Relaxed crystal structures

MgF2 (Cmce), relaxed in r2SCAN:
{"group": "Cmce", "cell": {"a": 3.08, "b": 5.298, "c": 8.923}, "sites": [["Mg", "4a", 0, 0, 0], ["F", "8f", 0, 0.1663, 0.3959]]}

MgF2 (P-62m), relaxed in r2SCAN:
{"group": "P-62m", "cell": {"a": 5.419, "c": 3.268}, "sites": [["Mg", "1b", 0, 0, 0.5], ["Mg", "2c", "1/3", "2/3", 0], ["F", "3f", 0.2656, 0, 0], ["F", "3g", 0.6005, 0, 0.5]]}

MgF2 (Pn-3m), relaxed in r2SCAN:
{"group": "Pn-3m", "origin": 1, "cell": {"a": 4.32}, "sites": [["Mg", "2a", 0, 0, 0], ["F", "4b", 0.25, 0.25, 0.25]]}

MgF2 (P-6m2), relaxed in r2SCAN:
{"group": "P-6m2", "cell": {"a": 3.449, "c": 3.758}, "sites": [["Mg", "1a", 0, 0, 0], ["F", "1b", 0, 0, 0.5], ["F", "1c", "1/3", "2/3", 0]]}

MgF2 (I-42d), relaxed in r2SCAN:
{"group": "I-42d", "cell": {"a": 10.779, "c": 5.307}, "sites": [["Mg", "4a", 0, 0, 0], ["Mg", "8d", 0.3514, 0.25, 0.125], ["F", "16e", 0.0683, 0.1218, 0.7934], ["F", "8d", 0.6814, 0.25, 0.125]]}

MgF2 (Cmcm), relaxed in r2SCAN:
{"group": "Cmcm", "cell": {"a": 5.551, "b": 8.995, "c": 6.14}, "sites": [["Mg", "4a", 0, 0, 0], ["Mg", "4c", 0, 0.3414, 0.25], ["F", "8g", 0.2599, 0.4825, 0.25], ["F", "8f", 0, 0.2123, 0.0158]]}
